Relaxed structures: P4/nmm CaHCl(001) on P4/nmm BiOI(001)

9 cells of CaHCl(001) on 8 of BiOI(001), with [010] along [110]; the film is strained by −1.1% and −1.1% in the plane and +1.8% along its normal. The learned potential PET-MAD placed the film on the substrate, for up to three pairs of terminations. DFT then relaxed up to 6 Å on each side of the interface, with the rest of the substrate held and the rest of the film rigid, and the same atoms of each slab alone.

The interface (32 Bi, 54 Ca, 54 Cl, 54 H, 32 I and 32 O atoms), relaxed in r2SCAN+rVV10:
258
Lattice="7.9895 7.9895 0 -7.9895 7.9895 0 0 0 51.2" pbc="T T F"
I -1.999 3.998 6.867
I 1.996 3.998 6.867
I -5.993 7.993 6.867
I -1.998 7.993 6.867
I 1.996 7.993 6.867
I 5.991 7.993 6.867
I -1.999 11.988 6.867
I 1.996 11.988 6.867
Bi -0.003 1.995 8.725
Bi -3.998 5.989 8.725
Bi -0.003 5.989 8.725
Bi 3.992 5.989 8.725
Bi -3.998 9.984 8.725
Bi -0.003 9.984 8.725
Bi 3.992 9.984 8.725
Bi -0.003 13.979 8.725
O 0 0 9.942
O -3.995 3.994 9.942
O 0 3.994 9.942
O 3.994 3.994 9.942
O -1.998 5.99 9.941
O 1.997 5.99 9.941
O 5.992 5.99 9.941
O -3.995 7.989 9.942
O 0 7.989 9.942
O 3.994 7.989 9.942
O -5.992 9.985 9.941
O -1.998 9.985 9.941
O 1.997 9.985 9.941
O 5.992 9.985 9.941
O 0 11.984 9.942
O 1.997 13.98 9.941
Bi -1.997 3.995 11.162
Bi 1.997 3.995 11.162
Bi -5.992 7.989 11.162
Bi -1.997 7.989 11.162
Bi 1.997 7.989 11.162
Bi 5.992 7.989 11.162
Bi -1.997 11.984 11.162
Bi 1.997 11.984 11.162
I 0 1.997 13.005
I -3.995 5.992 13.005
I 0 5.992 13.005
I 3.995 5.992 13.005
I -3.995 9.987 13.005
I 0 9.987 13.005
I 3.995 9.987 13.005
I 0 13.982 13.005
I -1.997 3.995 16.106
I 1.997 3.995 16.106
I -5.992 7.989 16.106
I -1.997 7.989 16.106
I 1.997 7.989 16.106
I 5.992 7.989 16.106
I -1.997 11.984 16.106
I 1.997 11.984 16.106
Bi 0 1.997 17.949
Bi -3.995 5.992 17.949
Bi 0 5.992 17.949
Bi 3.995 5.992 17.949
Bi -3.995 9.987 17.949
Bi 0 9.987 17.949
Bi 3.995 9.987 17.949
Bi 0 13.982 17.949
O -1.998 2.006 19.165
O -3.993 3.998 19.177
O -0.007 3.995 19.166
O -5.989 5.992 19.176
O -2.001 5.992 19.177
O 1.993 5.992 19.155
O -7.981 7.989 19.164
O -3.994 7.986 19.177
O -0.007 7.989 19.166
O 3.994 7.994 19.153
O -5.992 9.979 19.165
O -1.998 9.977 19.165
O 1.998 9.993 19.165
O -3.996 11.98 19.153
O 0.008 11.984 19.164
O -1.994 13.982 19.152
Bi -1.995 3.994 20.379
Bi 1.998 3.995 20.375
Bi -5.993 7.991 20.378
Bi -1.995 7.99 20.378
Bi 1.998 7.989 20.375
Bi 5.992 7.989 20.375
Bi -1.998 11.985 20.374
Bi 1.996 11.983 20.378
I 3.997 5.991 22.147
I 0 1.993 22.217
I 0.04 5.991 22.223
I 3.996 9.948 22.217
I -3.993 10.026 22.216
I 0 9.99 22.217
I -0.04 13.98 22.211
I -3.997 5.992 22.289
Cl 1.28 3.351 25.569
Cl -1.42 5.997 25.616
Cl -4.065 8.639 25.619
Cl 1.281 8.643 25.57
Cl 6.574 8.645 25.563
Cl -1.415 11.339 25.563
Cl 3.924 11.345 25.618
Cl 1.286 13.987 25.623
Cl 3.925 5.996 25.682
Ca -1.399 3.334 26.732
Ca -4.062 5.997 26.749
Ca 1.259 5.997 26.743
Ca -6.727 8.661 26.734
Ca -1.399 8.661 26.733
Ca 3.927 8.664 26.743
Ca -4.063 11.319 26.743
Ca 1.263 11.323 26.734
Ca -1.396 13.987 26.743
H -0.069 2.002 28.043
H -0.069 9.992 28.043
H -2.727 4.662 28.064
H -0.068 4.661 28.053
H 2.588 4.658 28.064
H -5.398 7.333 28.065
H -2.727 7.333 28.064
H -0.068 7.333 28.053
H 2.588 7.336 28.063
H 5.265 7.336 28.062
H -5.399 9.992 28.054
H -2.726 9.993 28.052
H 2.591 9.991 28.053
H 5.263 9.991 28.052
H -2.724 12.648 28.062
H -0.069 12.65 28.053
H 2.591 12.651 28.065
H -0.07 15.323 28.053
Ca 1.263 3.333 29.376
Ca -1.4 5.997 29.372
Ca 3.927 5.997 29.364
Ca -4.063 8.66 29.372
Ca 1.263 8.661 29.376
Ca 6.59 8.661 29.377
Ca -1.399 11.323 29.377
Ca 3.927 11.324 29.372
Ca 1.264 13.987 29.371
Cl -1.4 3.334 30.456
Cl -4.063 5.997 30.456
Cl 1.263 5.997 30.456
Cl -6.726 8.66 30.456
Cl -1.4 8.66 30.456
Cl 3.927 8.66 30.456
Cl -4.063 11.323 30.456
Cl 1.263 11.323 30.456
Cl -1.4 13.987 30.456
Cl 1.265 3.332 32.549
Cl -1.399 5.995 32.549
Cl 3.928 5.995 32.549
Cl -4.062 8.658 32.549
Cl 1.265 8.658 32.549
Cl 6.591 8.658 32.549
Cl -1.399 11.322 32.549
Cl 3.928 11.322 32.549
Cl 1.265 13.985 32.549
Ca -1.401 3.332 33.634
Ca -4.064 5.995 33.634
Ca 1.263 5.995 33.634
Ca -6.727 8.658 33.634
Ca -1.401 8.658 33.634
Ca 3.926 8.658 33.634
Ca -4.064 11.321 33.634
Ca 1.262 11.321 33.634
Ca -1.401 13.984 33.634
H -0.068 2.002 34.968
H -2.731 4.665 34.968
H -0.07 4.662 34.968
H 2.595 4.665 34.968
H -5.394 7.328 34.968
H -2.733 7.326 34.968
H -0.068 7.328 34.968
H 2.593 7.326 34.968
H 5.258 7.328 34.968
H -5.396 9.989 34.968
H -2.731 9.991 34.968
H -0.07 9.989 34.968
H 2.595 9.991 34.968
H 5.256 9.989 34.968
H -2.733 12.652 34.968
H -0.068 12.654 34.968
H 2.593 12.652 34.968
H -0.07 15.315 34.968
Ca 1.262 3.334 36.303
Ca -1.401 5.998 36.303
Ca 3.926 5.998 36.303
Ca -4.064 8.661 36.303
Ca 1.262 8.661 36.303
Ca 6.589 8.661 36.303
Ca -1.401 11.324 36.303
Ca 3.926 11.324 36.303
Ca 1.262 13.987 36.303
Cl -1.4 3.334 37.388
Cl -4.063 5.997 37.388
Cl 1.263 5.997 37.388
Cl -6.726 8.66 37.388
Cl -1.4 8.66 37.388
Cl 3.927 8.66 37.388
Cl -4.063 11.323 37.388
Cl 1.263 11.323 37.388
Cl -1.4 13.987 37.388
Cl 1.265 3.332 39.481
Cl -1.399 5.995 39.481
Cl 3.928 5.995 39.481
Cl -4.062 8.658 39.481
Cl 1.265 8.658 39.481
Cl 6.591 8.658 39.481
Cl -1.399 11.322 39.481
Cl 3.928 11.322 39.481
Cl 1.265 13.985 39.481
Ca -1.407 3.333 40.561
Ca -4.07 5.996 40.561
Ca 1.257 5.996 40.561
Ca -6.733 8.659 40.561
Ca -1.407 8.659 40.561
Ca 3.92 8.659 40.561
Ca -4.07 11.323 40.561
Ca 1.257 11.323 40.561
Ca -1.407 13.986 40.561
H -0.071 2.001 41.891
H -2.734 4.664 41.891
H -0.075 4.663 41.891
H 2.592 4.664 41.891
H -5.398 7.327 41.891
H -2.738 7.326 41.891
H -0.071 7.327 41.891
H 2.589 7.326 41.891
H 5.255 7.327 41.891
H -5.401 9.99 41.891
H -2.734 9.991 41.891
H -0.075 9.99 41.891
H 2.592 9.991 41.891
H 5.252 9.99 41.891
H -2.738 12.653 41.891
H -0.071 12.654 41.891
H 2.589 12.653 41.891
H -0.075 15.316 41.891
Ca 1.26 3.334 43.208
Ca -1.403 5.997 43.208
Ca 3.924 5.997 43.208
Ca -4.066 8.66 43.208
Ca 1.261 8.66 43.208
Ca 6.587 8.66 43.208
Ca -1.403 11.323 43.208
Ca 3.924 11.323 43.208
Ca 1.261 13.986 43.208
Cl -1.402 3.336 44.378
Cl -4.065 5.999 44.378
Cl 1.261 5.999 44.378
Cl -6.728 8.662 44.378
Cl -1.402 8.662 44.378
Cl 3.925 8.662 44.378
Cl -4.065 11.325 44.378
Cl 1.261 11.325 44.378
Cl -1.402 13.988 44.378

The strained slab of P4/nmm CaHCl(001) alone (54 Ca, 54 Cl and 54 H atoms), relaxed in r2SCAN+rVV10:
162
Lattice="7.9895 7.9895 0 -7.9895 7.9895 0 0 0 32" pbc="T T F"
Cl 1.264 3.337 6.592
Cl -1.4 5.999 6.592
Cl 3.927 6.002 6.592
Cl -4.065 8.662 6.592
Cl 1.262 8.662 6.592
Cl 6.59 8.663 6.593
Cl -1.401 11.325 6.592
Cl 3.925 11.327 6.592
Cl 1.262 13.989 6.592
Ca -1.401 3.337 7.761
Ca -4.064 6 7.757
Ca 1.261 6 7.761
Ca -6.728 8.663 7.76
Ca -1.4 8.663 7.76
Ca 3.925 8.661 7.759
Ca -4.065 11.326 7.759
Ca 1.262 11.326 7.76
Ca -1.401 13.989 7.76
H -0.07 2.001 9.079
H -2.734 4.665 9.079
H -0.07 4.664 9.079
H 2.593 4.664 9.079
H -5.397 7.327 9.078
H -2.734 7.328 9.078
H -0.07 7.327 9.079
H 2.593 7.327 9.079
H 5.256 7.328 9.079
H -5.397 9.991 9.079
H -2.733 9.991 9.079
H -0.07 9.991 9.079
H 2.593 9.99 9.079
H 5.256 9.99 9.078
H -2.734 12.654 9.078
H -0.07 12.654 9.079
H 2.592 12.654 9.078
H -0.071 15.317 9.078
Ca 1.263 3.333 10.406
Ca -1.401 5.996 10.405
Ca 3.927 5.996 10.404
Ca -4.063 8.659 10.404
Ca 1.263 8.659 10.406
Ca 6.589 8.659 10.405
Ca -1.4 11.323 10.405
Ca 3.926 11.323 10.403
Ca 1.264 13.986 10.404
Cl -1.399 3.331 11.486
Cl -4.062 5.994 11.486
Cl 1.264 5.994 11.486
Cl -6.726 8.657 11.486
Cl -1.399 8.657 11.486
Cl 3.927 8.657 11.486
Cl -4.062 11.32 11.486
Cl 1.264 11.32 11.486
Cl -1.399 13.983 11.486
Cl 1.265 3.329 13.58
Cl -1.398 5.992 13.58
Cl 3.928 5.992 13.58
Cl -4.061 8.655 13.58
Cl 1.265 8.655 13.58
Cl 6.591 8.655 13.58
Cl -1.398 11.318 13.58
Cl 3.928 11.318 13.58
Cl 1.265 13.982 13.58
Ca -1.4 3.329 14.665
Ca -4.063 5.992 14.665
Ca 1.263 5.992 14.665
Ca -6.726 8.655 14.665
Ca -1.4 8.655 14.665
Ca 3.926 8.655 14.665
Ca -4.063 11.318 14.665
Ca 1.263 11.318 14.665
Ca -1.4 13.981 14.665
H -0.068 1.998 15.999
H -2.731 4.661 15.999
H -0.069 4.659 15.999
H 2.596 4.661 15.999
H -5.394 7.325 15.999
H -2.732 7.322 15.999
H -0.067 7.325 15.999
H 2.594 7.323 15.999
H 5.259 7.325 15.999
H -5.396 9.986 15.999
H -2.731 9.988 15.999
H -0.069 9.986 15.999
H 2.596 9.988 15.999
H 5.257 9.986 15.999
H -2.732 12.649 15.999
H 2.594 12.649 15.999
H -0.068 12.651 15.999
H -0.069 15.312 15.999
Ca 1.263 3.331 17.333
Ca -1.4 5.994 17.333
Ca 3.926 5.994 17.333
Ca -4.063 8.658 17.333
Ca 1.263 8.658 17.333
Ca 6.589 8.658 17.333
Ca -1.4 11.321 17.333
Ca 3.926 11.321 17.333
Ca 1.263 13.984 17.333
Cl -1.399 3.331 18.418
Cl -4.062 5.994 18.418
Cl 1.264 5.994 18.418
Cl -6.726 8.657 18.418
Cl -1.399 8.657 18.418
Cl 3.927 8.657 18.418
Cl -4.062 11.32 18.418
Cl 1.264 11.32 18.418
Cl -1.399 13.983 18.418
Cl 1.265 3.329 20.512
Cl -1.398 5.992 20.512
Cl 3.928 5.992 20.512
Cl -4.061 8.655 20.512
Cl 1.265 8.655 20.512
Cl 6.591 8.655 20.512
Cl -1.398 11.318 20.512
Cl 3.928 11.318 20.512
Cl 1.265 13.982 20.512
Ca -1.406 3.33 21.592
Ca -4.069 5.993 21.592
Ca 1.257 5.993 21.592
Ca -6.732 8.656 21.592
Ca -1.406 8.656 21.592
Ca 3.92 8.656 21.592
Ca -4.069 11.319 21.592
Ca 1.257 11.319 21.592
Ca -1.406 13.983 21.592
H -0.071 1.998 22.922
H -2.734 4.661 22.922
H -0.074 4.66 22.922
H 2.592 4.661 22.922
H -5.397 7.324 22.922
H -2.737 7.323 22.922
H -0.071 7.324 22.922
H 2.589 7.323 22.922
H 5.256 7.324 22.922
H -5.4 9.986 22.922
H -2.734 9.988 22.922
H -0.074 9.986 22.922
H 2.592 9.988 22.922
H 5.252 9.986 22.922
H -2.737 12.65 22.922
H 2.589 12.65 22.922
H -0.071 12.651 22.922
H -0.074 15.313 22.922
Ca 1.261 3.331 24.238
Ca -1.402 5.994 24.238
Ca 3.924 5.994 24.238
Ca -4.065 8.657 24.238
Ca 1.261 8.657 24.238
Ca 6.588 8.657 24.238
Ca -1.402 11.32 24.238
Ca 3.924 11.32 24.238
Ca 1.261 13.983 24.238
Cl -1.401 3.332 25.408
Cl -4.064 5.995 25.408
Cl 1.262 5.995 25.408
Cl -6.728 8.659 25.408
Cl -1.401 8.659 25.408
Cl 3.925 8.659 25.408
Cl -4.064 11.322 25.408
Cl 1.262 11.322 25.408
Cl -1.401 13.985 25.408
